Relaxed surfaces of Hf5C4N (Immm)

Miller indices refer to the conventional cell with roughly a = 3.3 Å, b = 4.6 Å, c = 16.4 Å. A slab's termination, or an adsorbate's site, needn't be the most stable one. Unless it was free, the lattice is the bulk crystal's, which may come from another functional.

A (010) slab (16 C, 20 Hf and 4 N atoms), relaxed in r2SCAN:
40
Lattice="3.2684 0 0 0 16.346 0 0 0 21.9221" pbc="T T F"
C 1.634 1.632 7.5
C 1.634 4.948 7.479
C 1.634 11.398 7.479
C 1.634 14.714 7.5
Hf 0 0 7.602
Hf 0 3.275 7.568
Hf 0 6.525 7.613
N 1.634 8.173 7.561
Hf 0 9.821 7.613
Hf 0 13.071 7.568
N 0 0 9.773
Hf 1.634 1.67 9.81
C 0 3.25 9.786
Hf 1.634 4.899 9.831
C 0 6.554 9.803
Hf 1.634 8.173 9.848
C 0 9.792 9.803
Hf 1.634 11.447 9.831
C 0 13.096 9.786
Hf 1.634 14.676 9.81
Hf 0 0 12.074
C 1.634 1.619 12.119
Hf 0 3.274 12.091
C 1.634 4.923 12.136
Hf 0 6.503 12.112
N 1.634 8.173 12.149
Hf 0 9.843 12.112
C 1.634 11.423 12.136
Hf 0 13.072 12.091
C 1.634 14.727 12.119
Hf 1.634 1.648 14.309
Hf 1.634 8.173 14.32
Hf 1.634 14.698 14.309
N 0 0 14.362
C 0 3.225 14.443
Hf 1.634 4.898 14.354
C 0 6.541 14.422
C 0 9.805 14.422
Hf 1.634 11.448 14.354
C 0 13.121 14.443

A (010) slab with H added as an adsorbate (32 C, 1 H, 40 Hf and 8 N atoms), relaxed in r2SCAN with the first 40 atoms held:
81
Lattice="6.5368 0 0 0 16.346 0 0 0 21.9221" pbc="T T F"
C 1.634 4.948 6.229
C 4.903 4.948 6.229
C 1.634 11.398 6.229
C 4.903 11.398 6.229
C 1.634 1.632 6.25
C 4.903 1.632 6.25
Hf 0 3.275 6.318
Hf 3.268 3.275 6.318
N 1.634 8.173 6.311
N 4.903 8.173 6.311
Hf 0 13.071 6.318
Hf 3.268 13.071 6.318
C 1.634 14.714 6.25
C 4.903 14.714 6.25
Hf 0 0 6.352
Hf 3.268 0 6.352
Hf 0 6.525 6.363
Hf 3.268 6.525 6.363
Hf 0 9.821 6.363
Hf 3.268 9.821 6.363
N 0 0 8.523
N 3.268 0 8.523
C 0 3.25 8.536
C 3.268 3.25 8.536
C 0 13.096 8.536
C 3.268 13.096 8.536
Hf 1.634 1.67 8.56
Hf 4.903 1.67 8.56
Hf 1.634 4.899 8.581
Hf 4.903 4.899 8.581
C 0 6.554 8.553
C 3.268 6.554 8.553
Hf 1.634 8.173 8.598
Hf 4.903 8.173 8.598
C 0 9.792 8.553
C 3.268 9.792 8.553
Hf 1.634 11.447 8.581
Hf 4.903 11.447 8.581
Hf 1.634 14.676 8.56
Hf 4.903 14.676 8.56
Hf 0 3.281 10.842
Hf 3.268 3.272 10.839
Hf 3.268 6.515 10.847
Hf 0 13.07 10.838
Hf 3.268 13.069 10.84
Hf 0 16.34 10.826
Hf 3.268 16.335 10.805
C 1.63 1.62 10.881
C 4.907 1.62 10.881
C 1.633 4.923 10.89
C 4.904 4.923 10.89
Hf 0 6.506 10.858
N 1.634 8.174 10.898
N 4.903 8.174 10.898
Hf 0 9.844 10.859
Hf 3.268 9.846 10.861
C 1.635 11.421 10.884
C 4.902 11.421 10.884
C 1.634 14.723 10.867
C 4.902 14.723 10.867
Hf 1.672 1.603 13.049
Hf 4.865 1.602 13.049
N 3.269 0.008 13.129
Hf 1.665 4.935 13.084
Hf 4.872 4.935 13.084
Hf 1.633 8.182 13.067
Hf 4.904 8.182 13.067
Hf 1.634 11.443 13.102
Hf 4.903 11.443 13.102
Hf 1.631 14.678 13.058
Hf 4.906 14.678 13.058
N 0 16.332 13.107
C 3.268 3.212 13.196
C 0 6.539 13.176
C 3.268 6.53 13.163
C 0 9.802 13.17
C 3.268 9.8 13.173
C 0 13.115 13.196
C 3.268 13.118 13.196
C 0 3.194 13.265
H 0 3.645 14.297

A (010) slab with OH added as an adsorbate (32 C, 1 H, 40 Hf, 8 N and 1 O atoms), relaxed in r2SCAN with the first 40 atoms held:
82
Lattice="6.5368 0 0 0 16.346 0 0 0 21.9221" pbc="T T F"
C 1.634 4.948 6.229
C 4.903 4.948 6.229
C 1.634 11.398 6.229
C 4.903 11.398 6.229
C 1.634 1.632 6.25
C 4.903 1.632 6.25
Hf 0 3.275 6.318
Hf 3.268 3.275 6.318
N 1.634 8.173 6.311
N 4.903 8.173 6.311
Hf 0 13.071 6.318
Hf 3.268 13.071 6.318
C 1.634 14.714 6.25
C 4.903 14.714 6.25
Hf 0 0 6.352
Hf 3.268 0 6.352
Hf 0 6.525 6.363
Hf 3.268 6.525 6.363
Hf 0 9.821 6.363
Hf 3.268 9.821 6.363
N 0 0 8.523
N 3.268 0 8.523
C 0 3.25 8.536
C 3.268 3.25 8.536
C 0 13.096 8.536
C 3.268 13.096 8.536
Hf 1.634 1.67 8.56
Hf 4.903 1.67 8.56
Hf 1.634 4.899 8.581
Hf 4.903 4.899 8.581
C 0 6.554 8.553
C 3.268 6.554 8.553
Hf 1.634 8.173 8.598
Hf 4.903 8.173 8.598
C 0 9.792 8.553
C 3.268 9.792 8.553
Hf 1.634 11.447 8.581
Hf 4.903 11.447 8.581
Hf 1.634 14.676 8.56
Hf 4.903 14.676 8.56
Hf 0.015 0 10.835
Hf 3.25 0 10.831
C 4.903 1.633 10.839
C 4.903 14.713 10.839
C 1.634 1.614 10.878
Hf 0.012 3.264 10.854
Hf 3.258 3.265 10.852
C 1.634 4.916 10.89
C 4.903 4.92 10.888
Hf -0.001 6.503 10.865
Hf 3.269 6.503 10.865
N 1.635 8.173 10.9
N 4.903 8.173 10.899
Hf -0.001 9.843 10.865
Hf 3.269 9.843 10.865
C 1.634 11.43 10.89
C 4.903 11.426 10.888
Hf 0.012 13.082 10.854
Hf 3.258 13.081 10.852
C 1.634 14.732 10.878
N 3.387 0 12.968
N 6.395 0 12.98
Hf 4.901 1.624 13.026
Hf 4.901 14.722 13.026
Hf 1.635 4.889 13.113
Hf 4.903 4.888 13.105
Hf 1.634 8.173 13.071
Hf 4.903 8.173 13.07
Hf 1.635 11.457 13.113
Hf 4.903 11.458 13.105
Hf 1.643 1.593 13.205
C 0.017 3.206 13.201
C 3.254 3.209 13.195
C 0 6.535 13.172
C 3.27 6.535 13.173
C 0 9.811 13.172
C 3.27 9.811 13.173
C 0.017 13.14 13.201
C 3.254 13.137 13.195
Hf 1.643 14.753 13.205
O 1.682 0 14.83
H 0.862 0 15.337

A (010) slab with OH added as an adsorbate (32 C, 1 H, 40 Hf, 8 N and 1 O atoms), relaxed in r2SCAN with the first 40 atoms held:
82
Lattice="6.5368 0 0 0 16.346 0 0 0 21.9221" pbc="T T F"
C 1.634 4.948 6.229
C 4.903 4.948 6.229
C 1.634 11.398 6.229
C 4.903 11.398 6.229
C 1.634 1.632 6.25
C 4.903 1.632 6.25
Hf 0 3.275 6.318
Hf 3.268 3.275 6.318
N 1.634 8.173 6.311
N 4.903 8.173 6.311
Hf 0 13.071 6.318
Hf 3.268 13.071 6.318
C 1.634 14.714 6.25
C 4.903 14.714 6.25
Hf 0 0 6.352
Hf 3.268 0 6.352
Hf 0 6.525 6.363
Hf 3.268 6.525 6.363
Hf 0 9.821 6.363
Hf 3.268 9.821 6.363
N 0 0 8.523
N 3.268 0 8.523
C 0 3.25 8.536
C 3.268 3.25 8.536
C 0 13.096 8.536
C 3.268 13.096 8.536
Hf 1.634 1.67 8.56
Hf 4.903 1.67 8.56
Hf 1.634 4.899 8.581
Hf 4.903 4.899 8.581
C 0 6.554 8.553
C 3.268 6.554 8.553
Hf 1.634 8.173 8.598
Hf 4.903 8.173 8.598
C 0 9.792 8.553
C 3.268 9.792 8.553
Hf 1.634 11.447 8.581
Hf 4.903 11.447 8.581
Hf 1.634 14.676 8.56
Hf 4.903 14.676 8.56
Hf 0.016 0.018 10.849
Hf 3.25 0.018 10.848
C 1.633 1.615 10.834
Hf 0.002 13.075 10.842
Hf 3.266 13.075 10.842
C 4.903 1.622 10.875
Hf 0.018 3.254 10.863
Hf 3.252 3.255 10.863
C 1.634 4.917 10.888
C 4.904 4.923 10.878
Hf 0 6.501 10.862
Hf 3.269 6.502 10.861
N 1.634 8.173 10.893
N 4.903 8.173 10.894
Hf 3.27 9.843 10.861
Hf 6.535 9.843 10.861
C 1.634 11.424 10.882
C 4.902 11.425 10.882
C 1.634 14.729 10.874
C 4.902 14.725 10.859
Hf 4.9 1.646 13.068
Hf 1.637 4.908 13.105
Hf 4.902 4.891 13.101
Hf 1.635 8.176 13.066
Hf 4.903 8.173 13.067
Hf 1.634 11.449 13.102
Hf 4.902 11.452 13.101
Hf 1.633 14.698 13.074
Hf 4.902 14.713 13.051
N 3.299 16.329 13.074
N 6.5 16.324 13.072
C 3.285 3.245 13.179
C 6.529 3.236 13.194
C 0.003 6.544 13.163
C 3.268 6.543 13.164
C 0 9.806 13.167
C 3.269 9.806 13.167
C 0.003 13.12 13.184
C 3.264 13.121 13.184
Hf 1.635 1.642 13.374
O 1.689 1.255 15.315
H 1.254 1.632 16.077

A (010) slab (20 C, 25 Hf and 5 N atoms), relaxed in r2SCAN:
50
Lattice="3.2684 0 0 0 16.346 0 0 0 24.2295" pbc="T T F"
C 1.634 1.63 7.518
C 1.634 4.946 7.487
C 1.634 11.4 7.487
C 1.634 14.716 7.518
Hf 0 0 7.619
Hf 0 3.271 7.576
Hf 0 6.524 7.611
N 1.634 8.173 7.559
Hf 0 9.822 7.611
Hf 0 13.075 7.576
N 0 0 9.785
Hf 1.634 1.667 9.829
C 0 3.248 9.782
Hf 1.634 4.894 9.836
C 0 6.554 9.79
C 0 9.792 9.79
Hf 1.634 11.452 9.836
C 0 13.098 9.782
Hf 1.634 14.679 9.829
Hf 1.634 8.173 9.853
Hf 0 0 12.115
C 1.634 1.619 12.115
Hf 0 3.264 12.115
C 1.634 4.932 12.115
Hf 0 6.503 12.115
N 1.634 8.173 12.115
Hf 0 9.843 12.115
C 1.634 11.414 12.115
Hf 0 13.082 12.115
C 1.634 14.727 12.115
N 0 0 14.445
Hf 1.634 1.667 14.401
C 0 3.248 14.447
Hf 1.634 4.894 14.394
C 0 6.554 14.44
Hf 1.634 8.173 14.377
C 0 9.792 14.44
Hf 1.634 11.452 14.394
C 0 13.098 14.447
Hf 1.634 14.679 14.401
Hf 0 0 16.61
Hf 0 6.524 16.618
Hf 0 9.822 16.618
C 1.634 1.63 16.712
Hf 0 3.271 16.653
C 1.634 4.946 16.742
N 1.634 8.173 16.67
C 1.634 11.4 16.742
Hf 0 13.075 16.653
C 1.634 14.716 16.712

A (105) slab (20 C, 25 Hf and 5 N atoms), relaxed in r2SCAN:
50
Lattice="4.6148 0 0 -2.3074 11.5569 0 0 0 24.2872" pbc="T T F"
C 2.307 2.335 7.532
C 2.307 6.913 7.495
C 0 9.241 7.507
C 0 0.03 7.559
Hf 0 2.311 7.649
N 0 4.606 7.588
Hf 2.307 4.625 7.634
Hf 0 6.936 7.611
Hf 2.307 9.244 7.603
Hf 0 11.553 7.612
C 2.307 0.021 9.827
N 0 2.314 9.802
C 2.307 4.607 9.798
C 0 6.923 9.802
C 2.307 9.262 9.829
Hf 2.307 2.309 9.867
Hf 0 4.659 9.878
Hf 2.307 6.944 9.861
Hf 0 9.236 9.857
Hf 2.307 11.523 9.851
N 0 0.003 12.144
Hf 2.307 0.003 12.144
C 2.307 2.294 12.132
C 0 4.608 12.138
Hf 2.307 4.633 12.144
Hf 0 6.93 12.143
C 2.307 6.955 12.15
Hf 2.307 9.222 12.132
Hf 0 2.341 12.155
C 0 9.269 12.155
Hf 0 0.039 14.436
Hf 2.307 2.327 14.431
Hf 0 4.618 14.426
Hf 2.307 6.903 14.409
Hf 0 9.253 14.42
C 0 2.301 14.458
C 2.307 4.639 14.486
C 0 6.956 14.49
N 2.307 9.249 14.486
C 0 11.541 14.461
Hf 2.307 9.251 16.639
Hf 2.307 0.009 16.675
Hf 0 2.319 16.684
Hf 2.307 4.626 16.676
Hf 0 6.937 16.653
N 2.307 6.957 16.699
C 2.307 11.533 16.728
C 2.307 2.322 16.78
C 0 4.649 16.792
C 0 9.228 16.755
